Relaxed structures from a DFT study of an O vacancy near the interface of amorphous HfO2 on amorphous In3GaZn2O8

They can include metastable forms and reference structures, such as a clean host or a free molecule. Learned potentials proposed many of the starting structures, and made any amorphous part.

A reaction's end (Ga10HHf40In30O159Zn20, charge +1), relaxed in r2SCAN:
260
Lattice="11 0 0 0 11 0 0 0 26.6804" pbc="T T T"
O 5.14 3.173 0.082
O 4.357 5.824 0.339
In 1.684 9.233 0.331
H 3.352 0.256 0.529
Ga 0.859 4.077 0.713
O 3.502 8.333 0.684
O 10.487 5.376 0.897
In 9.673 1.849 1.014
Zn 5.007 1.538 1.187
O 0.388 7.778 1.156
O 6.981 5.394 1.436
O 7.457 9.712 1.437
Zn 6.889 7.526 1.503
O 8.852 7.374 1.593
O 0.544 2.66 1.932
O 1.964 5.063 1.918
In 9.667 9.383 1.851
In 4.837 9.739 1.95
Zn 5.716 4.022 1.972
O 0.742 10.225 1.957
In 3.696 6.6 2.119
Zn 7.26 0.393 2.42
In 8.834 5.28 2.352
Ga 0.745 6.417 2.397
O 9.282 0.39 2.526
In 1.717 1.015 2.505
O 3.493 2.144 2.528
O 6.395 2.223 2.491
O 9.105 3.22 2.788
O 5.358 7.771 2.765
O 3.077 10.431 3.159
Zn 3.063 3.882 3.293
O 4.663 5.046 3.321
O 2.113 7.303 3.297
O 10.521 5.881 3.658
O 5.814 10.722 3.682
Zn 4.319 0.923 3.913
In 1.563 9.166 3.855
Zn 7.646 2.496 3.962
In 10.934 3.546 4.023
O 10.306 9.083 3.951
O 0.619 1.378 4.341
O 7.927 5.651 4.27
In 9.922 0.126 4.599
In 5.784 6.554 4.605
In 9.246 7.367 4.714
O 1.855 3.985 4.778
O 7.287 8.097 4.858
O 8.005 0.724 4.963
In 6.642 9.914 5.423
O 3.476 1.37 5.535
O 7.03 3.108 5.7
O 9.771 3.713 5.702
O 3.865 6.889 5.717
Ga 8.055 4.669 5.891
O 1.87 9.122 5.905
In 2.602 5.266 6.248
In 1.534 1.292 6.299
O 6.289 5.509 6.342
O 4.753 9.694 6.448
O 10.723 0.057 6.558
O 9.873 7.973 6.583
Ga 3.422 8.402 6.662
Ga 4.234 0.412 6.936
Zn 5.466 3.581 6.873
In 7.617 1.456 6.977
Zn 0.313 9.171 7.044
O 7.524 10.373 7.248
O 5.558 1.559 7.432
O 3.792 4.2 7.519
O 8.761 5.358 7.492
O 0.985 5.58 7.465
In 10.538 4.03 7.718
O 2.693 0.346 7.907
O 0.835 2.336 7.972
Ga 9.105 7.103 7.969
O 9.072 2.332 8.11
Zn 6.416 6.044 8.153
O 2.974 8.07 8.463
In 10.297 0.582 8.599
O 6.34 4.045 8.786
O 7.505 7.602 8.762
O 0.513 9.757 8.913
Zn 1.394 6.7 9.01
In 7.025 9.72 9.135
O 10.38 7.038 9.298
Zn 2.082 2.037 9.429
Zn 5.415 1.328 9.452
In 2.625 9.919 9.517
In 4.334 4.44 9.569
O 4.929 10.401 9.609
O 7.282 1.173 9.73
In 8.01 3.358 9.783
O 10.03 4.263 9.826
O 5.32 6.382 9.767
O 9.068 10.041 9.763
O 3.976 2.442 9.912
O 2.66 5.639 10.204
Ga 10.507 8.796 10.304
O 10.441 1.236 10.54
In 3.745 7.348 10.7
O 2.291 0.516 10.777
Ga 9.781 5.929 10.808
O 1.293 7.924 10.757
In 6.98 7.074 11.039
O 1.641 3.014 11.207
O 7.982 5.275 11.174
O 6.586 9.093 11.163
In 8.552 0.584 11.282
O 9.144 7.679 11.352
In 10.604 3.067 11.643
O 3.484 9.161 11.59
Ga 5.104 10.14 11.586
O 8.489 2.708 11.793
Zn 0.752 0.392 11.886
In 3.555 1.954 11.969
O 4.042 4.09 12.091
In 2.037 4.853 12.096
O 10.815 9.692 12.094
O 5.42 0.905 12.234
O 10.863 5.269 12.191
O 5.238 6.82 12.461
In 1.354 8.342 12.812
Zn 8.091 4.259 12.921
O 8.04 10.677 13.034
In 9.118 8.797 13.131
O 10.79 1.513 13.174
Ga 4.98 5.156 13.218
O 2.273 6.494 13.439
O 2.595 0.999 13.584
O 5.177 9.861 13.658
O 6.407 4.164 13.755
O 1.211 3.909 13.948
O 10.676 7.567 13.947
Zn 5.809 8.034 13.938
O 7.663 7.65 14.002
Hf 6.356 0.416 14.198
O 9.255 4.645 14.409
Hf 0.068 5.649 14.398
Zn 3.371 10.374 14.351
Zn 9.775 0.729 14.703
Hf 1.176 2.049 14.695
O 2.244 8.777 14.718
O 4.336 5.314 14.978
O 5.214 1.952 15.056
O 8.074 0.412 15.389
Hf 3.121 6.955 15.377
O 0.472 10.946 15.377
Zn 8.311 6.715 15.511
O 10.425 2.426 15.695
Hf 5.842 3.91 15.72
O 4.883 7.982 15.654
O 1.525 5.838 15.957
O 2.474 2.419 16.218
O 5.833 10.771 16.154
O 7.508 2.807 16.338
O 10.026 5.983 16.277
O 3.101 10.759 16.298
Hf 9.264 3.901 16.407
O 6.994 5.442 16.356
Hf 1.36 9.739 16.634
Hf 4.344 1.242 16.81
O 7.648 7.95 17.012
Hf 5.816 8.94 17.162
Hf 7.8 0.928 17.301
O 4.708 3.422 17.32
O 2.526 7.829 17.319
O 10.815 8.303 17.375
O 0.119 4.109 17.621
O 9.496 10.677 17.64
Hf 0.64 6.436 17.703
Hf 1.995 3.33 17.906
O 8.615 4.627 18.224
O 5.953 1.289 18.29
O 9.225 2.053 18.279
Hf 7.077 6.016 18.319
Hf 9.04 8.805 18.305
O 5.304 7.37 18.383
O 4.497 9.891 18.508
O 7.236 10.037 18.493
O 1.297 10.655 18.462
O 3.364 1.911 18.652
O 2.207 5.168 18.764
O 0.888 2.116 19.118
Hf 10.486 0.54 19.216
Hf 3.591 8.122 19.276
Hf 5.24 3.007 19.395
Hf 10.033 3.651 19.426
O 5.986 4.825 19.355
O 10.67 5.845 19.523
O 8.357 7.172 19.458
O 1.456 7.679 19.708
Hf 2.52 0.636 20.024
O 9.995 9.467 20.003
Hf 5.938 10.714 20.005
O 6.8 2.421 20.513
O 4.531 1.05 20.674
O 9.821 1.904 20.719
Hf 1.525 5.757 20.655
O 3.622 6.665 20.728
O 2.754 9.659 20.676
O 8.724 4.468 20.764
O 5.175 9.033 20.855
O 0.67 0.151 20.977
O 0.499 3.968 21.024
O 4.271 3.701 21.12
Hf 9.302 6.329 21.113
Hf 0.728 9.047 21.154
O 7.374 10.685 21.366
O 2.325 1.888 21.671
O 0.105 6.951 21.89
Hf 0.342 2.119 22.024
Hf 7.49 3.436 21.993
O 8.027 7.614 22.042
Hf 4.394 5.463 22.221
O 6.412 5.141 22.384
Hf 3.974 9.003 22.463
Hf 4.165 2.165 22.563
O 2.27 5.577 22.55
Hf 8.274 9.525 22.598
O 2.008 8.502 22.761
O 10.284 9.388 22.79
O 4.309 10.952 22.975
O 8.851 5.39 23.093
O 4.955 7.316 23.216
O 6.196 2.26 23.296
O 8.901 2.6 23.305
O 0.59 0.697 23.665
O 4.094 4.003 23.665
Hf 7.22 6.61 23.725
O 0.426 3.269 23.765
Hf 1.381 6.852 23.82
O 7.318 8.677 24.207
O 8.63 10.893 24.253
O 3.172 1.731 24.436
Hf 9.729 4.217 24.516
Hf 7.587 1.719 24.716
O 3.797 9.134 24.714
Hf 10.573 10.244 24.668
O 10.948 5.902 24.911
Hf 4.173 0.048 24.957
O 5.763 5.771 25.011
O 2.869 6.308 25.012
Hf 1.173 1.971 25.175
O 0.659 8.502 25.232
O 6.102 0.234 25.251
O 8.021 3.546 25.481
O 8.393 6.324 25.477
Hf 4.524 7.408 25.612
Hf 3.947 4.35 25.656
Hf 7.448 9.84 26.037
O 0.08 0.523 26.173
O 10.6 3.104 26.17
O 2.185 3.542 26.198
O 9.402 9.148 26.219
Zn 7.006 4.965 26.279
Hf 10.053 7.094 26.36
O 2.645 0.152 26.514
O 6.117 8.326 26.491
O 8.113 0.957 26.597

A reaction's end (Ga10HHf40In30O159Zn20, charge +1), relaxed in r2SCAN:
260
Lattice="11 0 0 0 11 0 0 0 26.6804" pbc="T T T"
O 5.159 3.175 0.046
O 4.382 5.824 0.333
In 1.676 9.322 0.257
O 3.445 8.336 0.647
Ga 0.847 4.09 0.717
O 10.491 5.409 0.893
In 9.641 1.823 0.972
Zn 4.956 1.518 1.132
O 0.331 7.848 1.146
Zn 6.755 7.17 1.302
O 7.01 5.229 1.379
O 7.484 9.766 1.539
O 8.748 7.372 1.57
In 9.744 9.371 1.816
In 4.699 9.815 1.843
O 0.541 2.682 1.945
O 1.955 5.111 1.893
O 0.766 10.263 1.941
Zn 5.646 3.992 1.982
In 3.673 6.639 2.091
H 7.117 9.105 2.148
In 8.847 5.282 2.35
In 1.765 1.047 2.42
Ga 0.727 6.462 2.37
O 9.284 0.38 2.495
Zn 7.266 0.502 2.52
O 3.518 2.194 2.507
O 6.326 2.236 2.552
O 5.395 7.798 2.655
O 9.097 3.217 2.77
O 3.083 10.479 3.152
Zn 3.046 3.925 3.269
O 4.654 5.093 3.299
O 2.095 7.353 3.263
O 10.511 5.922 3.639
O 5.798 10.699 3.637
In 1.546 9.221 3.805
Zn 4.345 0.963 3.903
O 10.295 9.102 3.924
Zn 7.639 2.599 3.972
In 10.947 3.518 4.011
O 0.648 1.36 4.313
O 7.91 5.658 4.255
In 9.915 0.155 4.563
In 5.784 6.596 4.567
O 1.851 4.035 4.748
In 9.239 7.387 4.687
O 7.291 8.15 4.749
O 7.986 0.765 4.917
In 6.624 9.935 5.398
O 3.485 1.372 5.535
O 3.843 6.933 5.633
O 7.021 3.156 5.721
O 9.764 3.726 5.672
O 1.848 9.243 5.846
Ga 8.053 4.714 5.902
In 2.602 5.304 6.223
In 1.537 1.197 6.282
O 6.304 5.598 6.34
O 4.753 9.708 6.429
O 10.678 0.051 6.531
O 9.862 7.959 6.571
Ga 3.383 8.447 6.582
Ga 4.243 0.422 6.943
Zn 5.471 3.614 6.891
In 7.619 1.469 6.954
Zn 0.302 9.166 7.02
O 7.518 10.384 7.219
O 5.563 1.582 7.426
O 3.81 4.274 7.51
O 8.787 5.338 7.504
O 0.997 5.568 7.466
In 10.564 4.012 7.692
O 2.71 0.319 7.928
O 0.841 2.294 7.945
Ga 9.12 7.08 7.971
O 9.074 2.343 8.089
Zn 6.322 6.104 8.163
O 2.878 8.076 8.325
In 10.291 0.587 8.578
O 6.322 4.104 8.792
O 7.509 7.595 8.757
O 0.491 9.771 8.883
Zn 1.457 6.731 8.987
In 7.021 9.714 9.11
O 10.406 7.042 9.297
Zn 5.415 1.336 9.442
Zn 2.111 1.96 9.386
In 2.628 9.815 9.535
In 4.305 4.473 9.572
O 4.966 10.401 9.6
O 7.284 1.213 9.709
O 9.051 10.044 9.748
In 8.007 3.385 9.753
O 10.046 4.26 9.813
O 5.264 6.439 9.822
O 3.976 2.456 9.893
O 2.636 5.653 10.245
Ga 10.506 8.81 10.279
O 10.435 1.215 10.528
O 1.333 8.019 10.729
O 2.311 0.468 10.758
Ga 9.8 5.924 10.795
In 7 7.08 10.999
In 3.744 7.225 11.067
O 1.65 2.974 11.209
O 7.998 5.276 11.165
O 6.637 9.107 11.179
In 8.528 0.587 11.261
O 9.161 7.675 11.346
In 10.602 3.048 11.597
O 3.536 9.171 11.612
Ga 5.142 10.142 11.57
O 8.491 2.711 11.768
Zn 0.761 0.395 11.862
In 3.561 1.931 11.944
O 4.054 4.085 12.092
In 2.029 4.805 12.123
O 10.806 9.702 12.096
O 5.435 0.901 12.236
O 10.867 5.256 12.196
O 5.371 6.779 12.529
In 1.343 8.356 12.807
Zn 8.061 4.235 12.902
O 8.066 10.71 13.044
In 9.126 8.808 13.115
O 10.812 1.523 13.161
O 2.563 6.595 13.232
Ga 4.99 5.115 13.253
O 2.607 1.003 13.582
O 5.203 9.862 13.682
O 6.404 4.107 13.787
O 10.706 7.522 13.904
O 1.228 3.942 13.975
Zn 5.862 8.051 13.974
O 7.714 7.704 14.073
Hf 6.367 0.419 14.214
Zn 3.38 10.373 14.339
O 9.198 4.62 14.421
Hf 10.983 5.606 14.396
Zn 9.774 0.732 14.675
Hf 1.181 2.045 14.692
O 2.236 8.775 14.707
O 4.327 5.292 15
O 5.204 1.931 15.083
Hf 3.147 6.974 15.343
O 8.087 0.41 15.402
O 0.48 10.956 15.383
Zn 8.294 6.703 15.552
O 10.424 2.434 15.673
O 4.899 7.975 15.669
Hf 5.828 3.888 15.754
O 1.496 5.916 15.865
O 2.468 2.387 16.229
O 5.858 10.763 16.183
O 10.004 5.954 16.284
O 3.115 10.726 16.298
O 7.492 2.788 16.369
Hf 9.248 3.871 16.432
O 6.979 5.427 16.38
Hf 1.36 9.737 16.64
Hf 4.349 1.208 16.835
O 7.647 7.927 17.048
Hf 5.825 8.931 17.193
Hf 7.803 0.904 17.316
O 4.679 3.405 17.345
O 2.539 7.818 17.317
O 10.819 8.282 17.372
O 0.142 4.101 17.607
Hf 0.653 6.413 17.679
O 9.503 10.662 17.655
Hf 2.019 3.306 17.916
O 8.622 4.616 18.24
O 5.958 1.274 18.313
O 9.243 2.048 18.268
Hf 7.079 6.005 18.343
Hf 9.053 8.789 18.32
O 5.308 7.365 18.409
O 4.503 9.883 18.533
O 7.243 10.02 18.51
O 1.305 10.641 18.472
O 3.37 1.875 18.669
O 2.207 5.169 18.739
O 0.897 2.107 19.119
Hf 10.496 0.531 19.229
Hf 3.576 8.111 19.277
Hf 5.242 2.991 19.421
Hf 10.059 3.638 19.433
O 5.983 4.812 19.367
O 10.68 5.83 19.522
O 8.365 7.158 19.481
O 1.452 7.674 19.713
O 10.002 9.454 20.01
Hf 5.942 10.709 20.027
Hf 2.528 0.622 20.054
O 6.807 2.419 20.53
Hf 1.531 5.745 20.649
O 4.537 1.036 20.704
O 9.844 1.898 20.721
O 3.617 6.634 20.694
O 2.757 9.641 20.692
O 8.74 4.446 20.768
O 5.191 9.054 20.922
O 0.674 0.135 20.995
O 0.511 3.955 21.037
O 4.255 3.689 21.12
Hf 9.309 6.303 21.122
Hf 0.724 9.034 21.166
O 7.41 10.7 21.352
O 2.324 1.88 21.685
O 0.104 6.938 21.897
Hf 7.509 3.427 22.011
Hf 0.353 2.099 22.063
O 8.034 7.581 22.062
Hf 4.399 5.465 22.2
O 6.415 5.136 22.378
O 2.274 5.588 22.549
Hf 3.95 9.044 22.506
Hf 4.162 2.163 22.596
Hf 8.247 9.502 22.585
O 1.986 8.502 22.783
O 10.246 9.385 22.783
O 4.21 10.984 23.032
O 8.843 5.332 23.114
O 4.9 7.307 23.241
O 6.2 2.271 23.304
O 8.913 2.546 23.299
O 0.607 0.65 23.718
O 4.105 4.038 23.658
Hf 7.229 6.57 23.737
O 0.461 3.213 23.796
Hf 1.358 6.839 23.819
O 7.267 8.66 24.204
O 8.576 10.855 24.25
O 3.212 1.827 24.459
Hf 9.782 4.136 24.507
Hf 7.557 1.668 24.715
O 3.793 9.136 24.728
Hf 10.528 10.225 24.67
O 10.917 5.88 24.898
O 5.762 5.761 25.005
O 2.837 6.291 25.042
Hf 4.062 0.078 25.06
O 6.051 0.204 25.219
O 0.583 8.475 25.22
Hf 1.212 1.848 25.283
O 8.073 3.462 25.496
O 8.345 6.329 25.496
Hf 3.902 4.335 25.641
Hf 4.5 7.394 25.565
Hf 7.381 9.811 25.984
O 10.871 0.523 26.203
O 10.622 3.095 26.195
O 2.177 3.517 26.233
Zn 6.933 4.788 26.214
O 9.329 9.144 26.237
O 2.418 0.222 26.296
Hf 10.012 7.083 26.341
O 6.09 8.33 26.533
O 8.008 0.891 26.629

A reaction's end (Ga10HHf40In30O159Zn20, charge +1), relaxed in r2SCAN:
260
Lattice="11 0 0 0 11 0 0 0 26.6804" pbc="T T T"
O 5.091 3.148 0.086
O 4.345 5.818 0.327
In 1.68 9.284 0.315
Ga 0.838 4.093 0.721
O 3.484 8.347 0.665
O 10.474 5.4 0.898
In 9.606 1.86 0.988
O 0.384 7.81 1.149
Zn 4.821 1.554 1.24
O 6.981 5.395 1.41
O 7.446 9.722 1.394
Zn 6.872 7.543 1.509
O 8.836 7.389 1.59
In 9.635 9.395 1.849
O 0.507 2.67 1.926
Zn 5.707 4.028 1.932
O 1.947 5.087 1.913
In 4.771 9.771 1.889
O 0.69 10.252 1.935
In 3.679 6.616 2.105
Zn 7.198 0.412 2.379
In 1.696 1.025 2.442
In 8.819 5.291 2.358
Ga 0.727 6.44 2.394
O 9.221 0.406 2.504
O 6.334 2.229 2.49
O 3.447 2.165 2.569
O 5.334 7.798 2.737
O 9.066 3.225 2.776
O 3.043 10.445 3.109
Zn 3.051 3.921 3.301
O 4.661 5.061 3.295
O 2.096 7.332 3.283
O 5.77 10.719 3.64
O 10.499 5.902 3.652
In 1.51 9.196 3.802
Zn 4.268 0.896 3.94
O 10.263 9.102 3.939
Zn 7.588 2.513 3.952
In 10.92 3.528 4.014
O 0.608 1.359 4.32
O 7.904 5.655 4.273
In 9.878 0.153 4.572
In 5.763 6.567 4.592
In 9.221 7.378 4.707
O 1.828 4.023 4.76
O 7.266 8.114 4.823
O 7.955 0.737 4.95
In 6.61 9.927 5.388
O 3.443 1.359 5.56
O 7.005 3.127 5.707
O 9.752 3.705 5.686
O 3.825 6.91 5.656
O 1.831 9.236 5.842
Ga 8.041 4.679 5.897
In 2.58 5.287 6.239
In 1.502 1.19 6.295
O 6.279 5.55 6.351
O 4.727 9.706 6.413
O 10.655 0.042 6.538
O 9.864 7.943 6.583
Ga 3.365 8.437 6.58
Zn 5.455 3.602 6.884
Ga 4.218 0.409 6.961
In 7.594 1.455 6.969
Zn 0.293 9.161 7.025
O 7.484 10.37 7.23
O 5.537 1.573 7.433
O 3.787 4.244 7.515
O 8.765 5.325 7.503
O 0.977 5.556 7.48
In 10.545 4.001 7.701
O 2.684 0.307 7.944
O 0.819 2.283 7.96
Ga 9.112 7.064 7.975
O 9.054 2.333 8.099
Zn 6.329 6.081 8.166
O 2.862 8.072 8.326
In 10.269 0.577 8.585
O 6.309 4.087 8.8
O 7.502 7.578 8.765
O 0.472 9.764 8.889
Zn 1.445 6.724 8.991
In 7.003 9.696 9.115
O 10.395 7.03 9.304
Zn 5.4 1.324 9.447
Zn 2.101 1.947 9.391
In 2.608 9.804 9.544
In 4.294 4.461 9.569
O 4.946 10.388 9.609
O 7.267 1.207 9.718
In 7.992 3.373 9.764
O 10.031 4.25 9.82
O 5.258 6.427 9.822
O 9.033 10.034 9.756
O 3.963 2.446 9.9
O 2.63 5.647 10.246
Ga 10.492 8.801 10.282
O 10.42 1.206 10.535
O 1.327 8.016 10.726
O 2.303 0.458 10.77
Ga 9.791 5.915 10.801
In 6.994 7.071 11.002
In 3.742 7.219 11.061
O 1.641 2.967 11.213
O 7.99 5.268 11.173
O 6.622 9.096 11.182
In 8.513 0.577 11.264
O 9.153 7.667 11.351
In 10.593 3.04 11.599
O 3.524 9.158 11.63
Ga 5.13 10.134 11.576
O 8.482 2.701 11.78
Zn 0.748 0.389 11.863
In 3.554 1.926 11.948
O 4.048 4.078 12.095
In 2.025 4.8 12.121
O 10.8 9.695 12.098
O 5.429 0.895 12.24
O 10.863 5.251 12.198
O 5.363 6.774 12.53
In 1.348 8.357 12.804
Zn 8.063 4.231 12.909
O 8.06 10.699 13.049
In 9.126 8.801 13.119
O 10.814 1.52 13.167
O 2.553 6.588 13.237
Ga 4.987 5.109 13.252
O 2.613 1.002 13.591
O 5.205 9.858 13.684
O 6.404 4.108 13.791
O 10.71 7.523 13.905
O 1.233 3.941 13.977
Zn 5.863 8.047 13.97
O 7.713 7.696 14.07
Hf 6.368 0.417 14.211
Zn 3.384 10.37 14.338
O 9.203 4.622 14.423
Hf 10.991 5.608 14.394
Zn 9.781 0.73 14.678
Hf 1.186 2.046 14.693
O 2.238 8.776 14.708
O 4.33 5.292 15.001
O 5.212 1.935 15.087
Hf 3.152 6.974 15.339
O 8.091 0.42 15.402
O 0.486 10.957 15.385
Zn 8.303 6.701 15.549
O 10.431 2.433 15.676
O 4.905 7.974 15.67
Hf 5.832 3.893 15.756
O 1.505 5.915 15.864
O 2.477 2.382 16.229
O 5.862 10.763 16.178
O 10.014 5.958 16.281
O 3.125 10.725 16.298
O 7.498 2.798 16.374
Hf 9.258 3.874 16.43
O 6.982 5.434 16.38
Hf 1.369 9.738 16.638
Hf 4.355 1.209 16.831
O 7.659 7.935 17.041
Hf 5.836 8.934 17.186
Hf 7.814 0.914 17.314
O 4.674 3.417 17.346
O 2.549 7.819 17.316
O 10.83 8.289 17.368
O 0.16 4.11 17.602
Hf 0.664 6.419 17.674
O 9.517 10.673 17.652
Hf 2.04 3.315 17.911
O 8.637 4.625 18.236
O 5.965 1.281 18.308
O 9.258 2.06 18.263
Hf 7.091 6.012 18.339
Hf 9.064 8.799 18.314
O 5.323 7.369 18.408
O 4.517 9.885 18.531
O 7.256 10.028 18.502
O 1.319 10.645 18.472
O 3.385 1.879 18.671
O 2.223 5.179 18.736
O 0.913 2.117 19.113
Hf 10.512 0.542 19.222
Hf 3.591 8.115 19.272
Hf 5.247 2.998 19.414
Hf 10.079 3.651 19.423
O 5.999 4.814 19.363
O 10.697 5.845 19.515
O 8.378 7.169 19.47
O 1.472 7.688 19.71
O 10.016 9.462 20.007
Hf 5.96 10.719 20.019
Hf 2.545 0.625 20.051
O 6.825 2.431 20.51
Hf 1.548 5.76 20.642
O 4.554 1.035 20.713
O 9.861 1.911 20.712
O 3.636 6.638 20.695
O 2.783 9.651 20.691
O 8.764 4.467 20.759
O 5.222 9.067 20.924
O 0.691 0.147 20.99
O 0.531 3.967 21.027
O 4.281 3.687 21.129
Hf 9.328 6.331 21.117
Hf 0.744 9.046 21.159
O 7.435 10.731 21.336
O 2.345 1.882 21.686
O 0.125 6.959 21.888
Hf 0.368 2.119 22.05
Hf 7.513 3.464 21.971
O 8.043 7.614 22.039
Hf 4.401 5.465 22.213
O 6.426 5.156 22.363
O 2.284 5.59 22.542
Hf 3.985 9.046 22.505
Hf 4.173 2.156 22.605
Hf 8.266 9.53 22.57
O 2.013 8.523 22.774
O 10.266 9.399 22.782
O 8.861 5.391 23.087
O 4.268 10.983 23.076
O 4.931 7.313 23.222
O 6.246 2.256 23.292
O 8.959 2.597 23.258
O 0.603 0.677 23.701
O 4.13 4.015 23.664
Hf 7.218 6.616 23.714
O 0.466 3.247 23.781
Hf 1.392 6.865 23.817
O 7.248 8.707 24.165
O 8.582 10.877 24.249
O 3.164 1.811 24.444
Hf 9.802 4.217 24.484
Hf 7.663 1.768 24.643
O 3.784 9.123 24.727
Hf 10.561 10.236 24.662
O 10.959 5.904 24.903
O 5.776 5.772 25.002
O 2.858 6.291 25.013
Hf 3.931 0.063 25.086
O 0.625 8.493 25.225
Hf 1.151 1.896 25.274
O 5.992 0.334 25.362
O 8.052 3.58 25.421
O 8.388 6.397 25.457
Hf 4.52 7.391 25.597
Hf 3.912 4.331 25.654
Hf 7.473 9.786 26.009
O 10.787 0.587 26.17
H 6.056 0.764 26.25
O 10.585 3.141 26.175
O 2.162 3.525 26.225
O 9.376 9.13 26.198
O 2.307 0.19 26.259
Zn 7.049 5 26.251
Hf 10.066 7.097 26.357
O 6.116 8.319 26.467
O 7.971 0.995 26.576
